Relaxed structures: Er3Si5 on CdSe(000-1)

The contact is strained to fit the semiconductor's face, in one or more orientations, and the learned potential PET-MAD chose the terminations. DFT then relaxed each cell, with the semiconductor's middle held.

A periodic cell with two interfaces (Cd49Er36Se59Si45), relaxed in r2SCAN:
189
Lattice="8.6923 7.5277 0 -10.8653 3.7639 0 -2.8542 -0.8068 41.0748" pbc="T T T"
Cd -2.173 1.255 1.332
Cd -8.692 5.019 1.332
Cd -4.346 5.018 1.332
Cd 0 5.019 1.332
Cd 4.346 5.019 1.332
Cd -2.173 8.782 1.332
Cd 2.173 8.782 1.332
Se -10.865 3.764 2.212
Se -6.519 3.764 2.212
Se -2.173 3.764 2.212
Se 2.173 3.764 2.212
Se -4.346 7.528 2.212
Se 0 7.528 2.212
Se 4.346 7.528 2.212
Cd -10.865 3.764 4.877
Cd -6.519 3.764 4.877
Cd -2.173 3.764 4.877
Cd 2.173 3.764 4.877
Cd -4.346 7.528 4.877
Cd 0 7.528 4.877
Cd 4.346 7.528 4.877
Se -2.173 1.255 5.757
Se -8.692 5.019 5.757
Se -4.346 5.019 5.757
Se 0 5.019 5.757
Se 4.346 5.018 5.757
Se -2.173 8.782 5.757
Se 2.173 8.782 5.757
Cd -2.087 1.2 8.395
Cd 0.033 5.024 8.391
Cd -8.741 5.051 8.424
Cd -4.565 5.08 8.399
Cd 4.406 5.096 8.406
Cd -2.154 8.733 8.418
Cd 2.171 8.751 8.438
Se -2.298 3.816 8.937
Se 2.25 3.841 9.326
Se -10.823 3.713 9.392
Se -6.592 3.699 9.45
Se -4.387 7.52 9.463
Se -0.025 7.516 9.466
Se 4.427 7.554 9.462
Cd -1.382 3.528 11.312
Cd 0.178 1.278 11.761
Cd 1.373 4.136 11.834
Cd -6.405 3.106 12.01
Cd -4.823 7.24 12.032
Cd 4.952 7.317 12.026
Cd -0.653 7.927 12.012
Se -8.667 2.607 13.465
Se 4.363 5.08 13.481
Se 0.81 6.239 13.53
Se -1.445 0.06 13.55
Se -5.716 5.158 13.573
Se -5.101 1.401 13.663
Se -2.188 3.856 13.736
Se -2.755 7.621 13.678
Se 1.545 2.484 13.932
Er -4.284 3.511 15.446
Er -1.332 5.839 15.427
Er 5.168 7.108 15.445
Er 1.388 8.402 15.398
Er -2.11 9.792 15.415
Er -0.803 2.147 15.455
Er -7.81 4.569 15.478
Er 2.255 4.742 15.464
Er -5.114 7.181 15.473
Si -1.407 0.065 17.442
Si -3.209 1.67 17.422
Si -8.643 2.552 17.442
Si -6.244 2.692 17.413
Si 0.24 4.026 17.422
Si -9.987 4.535 17.414
Si 4.392 5.11 17.443
Si -3.452 5.854 17.421
Si 0.78 6.364 17.437
Si -7.476 6.699 17.43
Si 3.058 7.134 17.408
Si -1.042 7.944 17.404
Si -4.076 9.017 17.415
Si -2.144 3.84 17.469
Si -5.724 5.076 17.461
Er -7.827 4.554 19.448
Er -0.792 2.139 19.457
Er -4.261 3.519 19.473
Er 2.259 4.789 19.453
Er -1.308 5.831 19.453
Er 5.206 7.083 19.455
Er -5.143 7.167 19.452
Er 1.369 8.412 19.46
Er -2.085 9.798 19.456
Si -1.38 0.068 21.505
Si -3.149 1.677 21.466
Si -8.643 2.585 21.523
Si -6.263 2.749 21.521
Si -2.11 3.838 21.521
Si 0.277 3.986 21.51
Si -9.972 4.586 21.468
Si -5.737 5.087 21.512
Si 4.394 5.088 21.522
Si -3.461 5.818 21.478
Si 0.782 6.332 21.511
Si -7.52 6.69 21.455
Si 3.052 7.074 21.476
Si -0.984 7.949 21.479
Si -4.092 9.028 21.521
Er -0.73 2.09 23.521
Er -4.221 3.461 23.515
Er -7.915 4.671 23.52
Er 2.285 4.707 23.519
Er -1.402 5.937 23.535
Er -5.076 7.122 23.518
Er 5.114 7.192 23.514
Er 1.425 8.371 23.537
Er -2.062 9.721 23.532
Si -10.102 4.241 25.527
Si -3.559 5.476 25.529
Si -7.188 6.758 25.513
Si 2.964 6.76 25.522
Si -3.056 7.813 25.545
Si -1.54 -0.242 25.588
Si -5.221 1.587 25.551
Si -2.847 1.742 25.557
Si -8.325 2.642 25.574
Si 1.292 2.794 25.575
Si -1.769 3.868 25.584
Si -5.832 4.781 25.618
Si 4.722 5.159 25.603
Si 0.683 6.044 25.575
Si -0.674 8.011 25.621
Er -1.474 5.91 27.541
Er 1.565 8.37 27.527
Er -2.106 9.752 27.531
Er -7.943 4.709 27.625
Er 2.268 4.656 27.614
Er -5.032 7.127 27.617
Er -0.679 2.048 27.68
Er -4.197 3.436 27.679
Er 5.04 7.244 27.689
Se -6.472 2.927 29.209
Se -0.004 4.272 29.208
Se -4.245 9.286 29.21
Se -3.492 5.63 29.349
Se 2.782 6.748 29.345
Se -7.19 6.759 29.285
Se -2.845 1.732 29.436
Se -10.006 4.092 29.351
Cd -5.026 2.895 31.561
Cd -0.738 3.004 31.557
Cd 5.903 6.757 31.576
Cd -9.409 3.07 31.838
Cd -2.923 6.641 31.844
Cd 1.607 6.706 31.834
Cd -7.201 6.724 31.944
Se -0.677 7.982 32.504
Se -4.923 0.462 32.673
Se -2.897 4.127 32.673
Se -7.162 4.183 32.688
Se 1.446 4.204 32.686
Se -11.599 4.306 32.673
Se -5.015 8.027 32.687
Cd -5.027 0.448 35.318
Cd -11.546 4.212 35.318
Cd -7.2 4.212 35.318
Cd -2.854 4.212 35.318
Cd 1.492 4.212 35.318
Cd -5.027 7.976 35.318
Cd -0.681 7.976 35.318
Se -9.373 2.957 36.198
Se -5.027 2.957 36.198
Se -0.681 2.957 36.198
Se -7.2 6.721 36.198
Se -2.854 6.721 36.198
Se 1.492 6.721 36.198
Se 5.838 6.721 36.198
Cd -9.373 2.957 38.863
Cd -5.027 2.957 38.863
Cd -0.681 2.957 38.863
Cd -7.2 6.721 38.863
Cd -2.854 6.721 38.863
Cd 1.492 6.721 38.863
Cd 5.838 6.721 38.863
Se -5.027 0.448 39.742
Se -11.546 4.212 39.742
Se -7.2 4.212 39.742
Se -2.854 4.212 39.742
Se 1.492 4.212 39.742
Se -5.027 7.976 39.742
Se -0.681 7.976 39.742
